Relaxed surfaces of Hf2BiB (P63/mmc)

Miller indices refer to the conventional cell with roughly a = 3.5 Å, c = 14.2 Å. A slab's termination, or an adsorbate's site, needn't be the most stable one. Unless it was free, the lattice is the bulk crystal's, which may come from another functional.

A (1 0 -1 10) slab (16 B, 16 Bi and 32 Hf atoms), relaxed in r2SCAN+rVV10 with the first 36 atoms held:
64
Lattice="3.5107 0 0 0 33.5711 0 0 0 29.2159" pbc="T T F"
Bi 0 5.711 11.831
Hf 1.755 0.131 11.865
Hf 0 10.372 12.227
Hf 1.755 15.999 12.295
Bi 1.755 20.661 12.691
Hf 0 26.24 12.657
B 1.755 11.809 12.906
B 0 28.594 12.906
Bi 1.755 2.957 13.121
Hf 0 30.949 13.155
Hf 1.755 7.619 13.517
Hf 0 13.246 13.584
Hf 1.755 23.487 13.946
Bi 0 17.907 13.98
B 0 9.056 14.195
B 1.755 25.841 14.195
Bi 0 0.204 14.41
Hf 1.755 28.196 14.444
Hf 0 4.865 14.806
Hf 1.755 10.492 14.874
Hf 0 20.733 15.236
Bi 1.755 15.154 15.269
B 1.755 6.302 15.484
B 0 23.088 15.484
Hf 0 25.442 15.733
Bi 1.755 31.022 15.699
Hf 1.755 2.112 16.095
Hf 0 7.739 16.163
Hf 1.755 17.98 16.525
Bi 0 12.4 16.559
B 0 3.549 16.774
B 1.755 20.334 16.774
Hf 1.755 22.689 17.022
Bi 0 28.268 16.989
Hf 0 32.93 17.384
Hf 1.755 4.985 17.452
Hf 0 3.313 7.565
Bi 1.755 13.977 7.836
B 0 5.464 7.899
Hf 1.755 0.872 8.829
Bi 0 11.218 9.025
B 1.755 3.16 9.082
Hf 1.755 5.532 9.283
Hf 0 15.768 9.693
Hf 0 31.737 10.132
B 0 0.468 10.324
B 1.755 17.326 10.338
Bi 1.755 8.566 10.352
Hf 0 2.811 10.612
Hf 1.755 13.101 10.923
Hf 0 18.589 11.108
Hf 1.755 28.994 11.426
B 0 14.545 11.638
B 1.755 31.321 11.593
B 1.755 0.811 18.02
Bi 1.755 9.712 17.979
Hf 0 19.834 18.155
Hf 1.755 30.352 18.565
Hf 0 2.255 18.745
Bi 0 6.921 19.278
B 0 31.608 19.35
Hf 1.755 33.175 19.973
Bi 1.755 4.18 20.599
Bi 0 1.423 21.821

A (1 0 -1 10) slab (16 B, 16 Bi and 32 Hf atoms), relaxed in r2SCAN+rVV10 with the first 34 atoms held:
64
Lattice="3.5107 0 0 0 33.5711 0 0 0 28.7861" pbc="T T F"
Bi 1.755 3.61 11.831
Hf 0 9.189 11.798
B 0 11.544 12.046
B 1.755 28.329 12.046
Hf 0 13.898 12.295
Bi 1.755 19.478 12.261
Hf 1.755 24.139 12.657
Hf 0 29.766 12.725
Bi 0 0.857 13.121
Hf 1.755 6.436 13.087
B 1.755 8.79 13.336
B 0 25.576 13.336
Hf 1.755 11.145 13.584
Bi 0 16.724 13.55
Hf 0 21.386 13.946
Hf 1.755 27.013 14.014
Hf 0 3.682 14.376
Bi 1.755 31.674 14.41
B 0 6.037 14.625
B 1.755 22.823 14.625
Bi 1.755 13.971 14.84
Hf 0 8.392 14.874
Hf 1.755 18.632 15.236
Hf 0 24.259 15.303
Hf 1.755 0.929 15.665
Bi 0 28.921 15.699
B 1.755 3.284 15.914
B 0 20.069 15.914
Bi 0 11.217 16.129
Hf 1.755 5.638 16.163
Hf 0 15.879 16.525
Hf 1.755 21.506 16.593
Bi 1.755 26.167 16.989
Hf 0 31.747 16.955
Hf 1.755 1.42 7.618
Bi 0 11.842 7.809
B 0 2.924 8.193
Hf 0 32.428 8.81
Hf 1.755 4.195 8.989
Bi 1.755 9.188 8.961
Hf 0 14.489 9.26
B 1.755 0.194 9.531
B 0 16.704 9.595
Hf 1.755 29.605 10.127
Hf 0 1.615 10.207
Bi 0 6.525 10.289
Hf 1.755 11.908 10.499
B 0 31.028 10.679
B 1.755 14.264 10.782
Hf 1.755 16.654 10.953
Hf 0 26.921 11.427
Hf 1.755 32.45 11.447
B 0 0.548 17.18
B 1.755 17.251 17.232
Hf 0 2.903 17.466
Bi 1.755 8.541 17.528
Hf 0 18.775 17.798
Hf 1.755 29.151 18.197
B 1.755 31.398 18.456
Hf 1.755 0.193 18.747
Bi 0 5.758 18.857
Hf 0 31.026 19.929
Bi 1.755 3.073 20.132
Bi 0 0.057 21.375

A (10-19) slab (16 B, 16 Bi and 32 Hf atoms), relaxed in r2SCAN+rVV10 with the first 39 atoms held:
64
Lattice="3.5107 0 0 1.7553 30.8447 0 0 0 29.2994" pbc="T T F"
Hf 3.511 2.052 11.743
Hf 1.755 12.299 11.677
Bi 3.511 22.598 11.71
B 1.755 14.662 11.827
Bi 3.511 6.726 11.944
Hf 3.511 27.272 11.91
Hf 1.755 17.025 11.977
B 1.755 28.736 12.528
Hf 3.511 9.602 13.08
Bi 1.755 19.901 13.113
Hf 3.511 30.2 13.146
B 3.511 11.965 13.23
Bi 1.755 4.029 13.347
Hf 1.755 24.575 13.314
Hf 3.511 14.328 13.38
B 3.511 26.039 13.932
Hf 1.755 6.905 14.483
Bi 3.511 17.204 14.516
Hf 1.755 27.502 14.549
B 1.755 9.268 14.633
Hf 3.511 21.878 14.717
Bi 3.511 1.332 14.75
Hf 1.755 11.631 14.783
B 1.755 23.342 15.335
Hf 3.511 4.208 15.886
Bi 1.755 14.507 15.919
B 3.511 6.571 16.036
Hf 3.511 24.805 15.953
Hf 1.755 19.181 16.12
Hf 3.511 8.934 16.186
Bi 3.511 29.479 16.153
B 3.511 20.644 16.738
Hf 1.755 1.511 17.29
Bi 3.511 11.809 17.323
B 1.755 3.874 17.44
Hf 1.755 22.108 17.356
Hf 3.511 16.483 17.523
Hf 1.755 6.236 17.59
Bi 1.755 26.782 17.557
Bi 1.755 30.665 7.397
Bi 3.511 27.939 8.739
Hf 1.755 1.705 9.166
B 3.511 3.296 9.731
Bi 1.755 25.269 10.165
Hf 3.511 15.089 10.431
Hf 1.755 4.586 10.46
Hf 1.755 29.947 10.502
B 1.755 0.575 11.168
B 1.755 17.959 18.102
Hf 1.755 29.738 18.653
B 3.511 1.254 18.849
Hf 1.755 13.935 18.812
Hf 3.511 19.432 18.77
Hf 3.511 3.575 18.933
Bi 3.511 23.993 19.152
B 3.511 15.231 19.53
Hf 1.755 16.82 20.1
Hf 3.511 27.074 20.095
B 3.511 29.45 20.193
Hf 1.755 0.898 20.36
Bi 1.755 21.387 20.584
B 1.755 27.199 21.473
Hf 1.755 29.364 21.717
Bi 3.511 18.675 21.889

A (10-17) slab (14 B, 14 Bi and 28 Hf atoms), relaxed in r2SCAN+rVV10 with the first 21 atoms held:
56
Lattice="3.5107 0 0 1.7553 25.6047 0 0 0 26.723" pbc="T T F"
Hf 3.511 4.962 11.272
Bi 3.511 0.294 11.585
B 1.755 6.485 11.726
Bi 3.511 12.675 11.867
Hf 3.511 8.007 12.18
Hf 3.511 20.389 12.461
B 3.511 18.024 12.571
Hf 3.511 15.658 12.681
Hf 1.755 2.435 12.963
Bi 3.511 23.372 13.276
B 3.511 3.958 13.416
Bi 1.755 10.148 13.557
Hf 1.755 5.48 13.87
Hf 1.755 17.862 14.152
B 1.755 15.496 14.262
Hf 1.755 13.131 14.371
Hf 1.755 25.513 14.653
Bi 1.755 20.845 14.966
B 1.755 1.431 15.107
Bi 3.511 7.621 15.248
Hf 3.511 2.953 15.56
Hf 1.755 22.92 7.731
B 1.755 25.093 7.718
Bi 3.511 5.605 7.887
Hf 3.511 9.839 8.017
Bi 3.511 17.878 8.228
B 1.755 11.423 8.324
Hf 3.511 12.807 8.947
Hf 3.511 25.404 9.059
B 3.511 22.995 9.242
Hf 3.511 20.652 9.369
Hf 1.755 7.458 9.601
Bi 1.755 2.92 9.704
Bi 1.755 15.321 9.862
B 3.511 8.988 10.112
Hf 1.755 10.472 10.537
Hf 1.755 22.886 10.808
B 1.755 20.542 10.928
Hf 1.755 18.18 10.966
B 3.511 12.977 15.915
Hf 3.511 15.329 15.876
Hf 3.511 10.631 16.014
Hf 3.511 23.051 16.289
B 1.755 24.533 16.721
Bi 3.511 18.2 16.964
Bi 1.755 5.008 17.143
Hf 1.755 0.459 17.233
Hf 1.755 12.858 17.465
B 1.755 10.506 17.6
Hf 1.755 8.223 17.675
Hf 1.755 20.71 17.882
B 3.511 22.096 18.506
Bi 1.755 15.63 18.597
Hf 1.755 23.676 18.811
Bi 3.511 2.289 18.961
Hf 3.511 10.235 19.039

A (10-18) slab (14 B, 14 Bi and 28 Hf atoms), relaxed in r2SCAN+rVV10 with the first 26 atoms held:
56
Lattice="3.5107 0 0 0 28.1825 0 0 0 27.8627" pbc="T T F"
Bi 0 7.24 11.628
Hf 0 11.918 11.595
B 1.755 13.411 12.14
Hf 1.755 25.135 12.107
B 1.755 27.502 12.14
Hf 1.755 1.687 12.172
Hf 0 14.904 12.684
Bi 0 19.582 12.652
Hf 1.755 9.294 13.131
Bi 1.755 4.616 13.163
Hf 0 22.511 13.643
B 0 10.787 13.675
B 0 24.878 13.675
Hf 0 27.246 13.708
Hf 1.755 12.28 14.22
Bi 1.755 16.958 14.187
Bi 0 1.992 14.699
Hf 0 6.67 14.667
B 1.755 8.163 15.211
Hf 1.755 19.887 15.179
B 1.755 22.254 15.211
Hf 1.755 24.622 15.243
Bi 0 14.334 15.723
Hf 0 9.656 15.755
Hf 1.755 4.046 16.203
Bi 1.755 27.551 16.235
Hf 0 4.742 7.732
Hf 1.755 2.243 9.053
B 1.755 4.543 9.185
Hf 1.755 6.792 9.191
Bi 1.755 10.081 9.836
Hf 1.755 14.445 10.132
B 0 15.981 10.51
B 0 1.877 10.574
Hf 0 4.274 10.717
Hf 0 27.754 10.655
Bi 1.755 22.344 10.928
Hf 1.755 17.31 11.26
B 0 5.548 16.721
B 0 19.644 16.718
Hf 0 17.254 16.777
Hf 0 22.011 16.807
Hf 1.755 7.054 17.32
Bi 1.755 11.72 17.443
Hf 0 1.507 17.7
B 1.755 17.302 18.135
Bi 0 24.823 18.08
B 1.755 2.965 18.22
Hf 1.755 19.542 18.266
Hf 0 4.471 18.804
Bi 0 9.146 18.946
Hf 1.755 27.269 19.145
Bi 1.755 22.248 19.522
B 0 0.425 19.861
Hf 1.755 1.973 20.251
Bi 1.755 6.305 20.558
